Relaxed surfaces of BaFeO3 (Pm-3m)

Miller indices refer to the conventional cell with roughly a = 4.0 Å. A slab's termination, or an adsorbate's site, needn't be the most stable one. Unless it was free, the lattice is the bulk crystal's, which may come from another functional.

A (211) slab (7 Ba, 7 Fe and 21 O atoms, net moment 27.9 μB), relaxed in r2SCAN:
35
Lattice="5.571 0 0 0 6.823 0 0 0 27.0574" pbc="T T F"
O 5.474 6.489 7.57
Ba 5.488 2.169 8.572
O 2.702 2.229 8.849
Fe 5.49 5.525 8.915
O 1.268 4.479 9.339
O 4.144 4.48 9.341
O 5.49 6.801 10.164
Fe 2.703 3.274 10.251
Ba 2.704 6.752 10.295
O 1.265 2.211 11.063
O 4.135 2.212 11.061
O 2.703 4.441 11.754
Fe 5.489 1.151 11.929
Ba 5.489 4.495 11.963
O 1.323 6.795 12.686
O 4.087 6.796 12.684
Ba 2.703 2.274 13.529
O 5.488 2.274 13.529
Fe 2.702 5.686 13.529
O 1.323 4.577 14.372
O 4.087 4.576 14.373
Ba 5.489 0.053 15.094
Fe 5.489 3.397 15.129
O 2.703 0.107 15.303
O 1.265 2.338 15.995
O 4.135 2.336 15.997
Fe 2.703 1.275 16.806
Ba 2.704 4.62 16.762
O 5.49 4.571 16.894
O 1.268 0.069 17.718
O 4.144 0.069 17.716
Fe 5.49 5.846 18.143
O 2.702 2.32 18.208
Ba 5.488 2.379 18.485
O 5.474 4.882 19.488

A (210) slab (12 Ba, 12 Fe and 36 O atoms, net moment 48 μB), relaxed in r2SCAN:
60
Lattice="7.8785 0 0 0 8.8085 0 0 0 26.3702" pbc="T T F"
O 1.888 3.994 7.949
Ba 0.021 8.719 7.985
O 7.216 2.536 8.108
O 4.063 2.63 8.501
Fe 2.283 2.677 8.92
O 6.038 7.02 8.891
O 1.914 7.124 8.909
Fe 5.767 2.392 8.953
O 1.863 1.024 9.444
Ba 3.91 5.44 9.425
O 5.965 0.76 9.642
Ba 0.07 5.201 9.57
O 5.912 3.526 10.274
Fe 5.897 7.805 10.482
O 0.099 7.94 10.537
Fe 2.002 7.88 10.496
O 2.018 3.494 10.561
O 3.885 7.885 10.557
O 1.996 6.081 11.398
O 5.906 6.137 11.398
Ba 0.044 1.733 11.457
Ba 3.946 1.681 11.487
O 7.782 4.394 12.234
O 1.995 8.79 12.214
O 5.927 0.006 12.333
Fe 2.029 4.447 12.328
O 4.048 4.39 12.263
Fe 5.918 4.431 12.343
O 5.923 2.652 13.135
O 1.984 2.633 13.235
Ba 0.02 7.049 13.166
Ba 3.959 7.045 13.204
Fe 5.968 0.838 14.043
Fe 1.979 0.854 14.027
O 1.988 5.279 14.037
O 0.109 0.895 14.107
O 3.843 0.891 14.136
O 5.935 5.304 14.156
Ba 0.007 3.604 14.884
Ba 3.983 3.552 14.913
O 1.967 7.957 14.972
O 5.935 8.012 14.972
O 5.957 1.791 15.809
O 4.038 6.154 15.833
O 7.824 6.208 15.813
Fe 5.941 6.214 15.875
Fe 1.958 6.289 15.888
O 1.973 1.759 16.096
O 2.026 4.525 16.728
Ba 4.009 0.084 16.8
O 5.803 4.261 16.926
Ba 7.85 8.654 16.945
Fe 1.828 2.893 17.417
Fe 6.222 2.608 17.451
O 5.853 6.969 17.461
O 2.098 7.073 17.479
O 0.123 2.655 17.869
O 3.276 2.75 18.263
O 5.828 1.291 18.421
Ba 3.961 5.375 18.385

A (110) slab (8 Ba, 8 Fe and 24 O atoms, net moment 32 μB), relaxed in r2SCAN:
40
Lattice="5.571 0 0 0 7.8785 0 0 0 26.9419" pbc="T T F"
O 1.49 1.97 8.105
O 4.08 5.909 8.105
Ba 0 0 9.139
Ba 0 3.939 9.139
O 2.785 0 9.287
O 2.785 3.939 9.287
Fe 2.627 1.97 9.364
Fe 2.944 5.909 9.364
O 4.173 1.97 10.43
O 1.398 5.909 10.43
O 1.337 1.97 10.781
O 4.234 5.909 10.781
O 0 0 11.999
Fe 5.509 1.97 11.994
O 0 3.939 11.999
Fe 0.062 5.909 11.994
Ba 2.785 0 12.091
Ba 2.785 3.939 12.091
O 4.278 1.97 13.297
O 1.293 5.909 13.297
O 1.492 1.97 13.645
O 4.079 5.909 13.645
Ba 0 0 14.85
O 2.785 0 14.943
Fe 2.723 1.97 14.948
Ba 0 3.939 14.85
O 2.785 3.939 14.943
Fe 2.848 5.909 14.948
O 4.123 1.97 16.161
O 1.448 5.909 16.161
O 1.388 1.97 16.512
O 4.183 5.909 16.512
Fe 5.412 1.97 17.578
Fe 0.159 5.909 17.578
O 0 0 17.655
O 0 3.939 17.655
Ba 2.785 0 17.803
Ba 2.785 3.939 17.803
O 4.276 1.97 18.837
O 1.295 5.909 18.837

A (100) slab (3 Ba, 3 Fe and 9 O atoms, net moment 12.4 μB), relaxed in r2SCAN with the first 5 atoms held:
15
Lattice="3.9393 0 0 0 3.9393 0 0 0 25.6482" pbc="T T F"
Ba 0 0 11.839
O 1.97 1.97 11.839
O 1.97 0 13.809
O 0 1.97 13.809
Fe 1.97 1.97 13.809
Ba 0 0 8.019
O 1.97 1.97 7.989
O 1.97 0 9.844
O 0 1.97 9.844
Fe 1.97 1.97 9.859
O 1.97 1.97 15.737
Ba 0 0 15.827
Fe 1.97 1.97 17.693
O 1.97 0 17.791
O 0 1.97 17.791
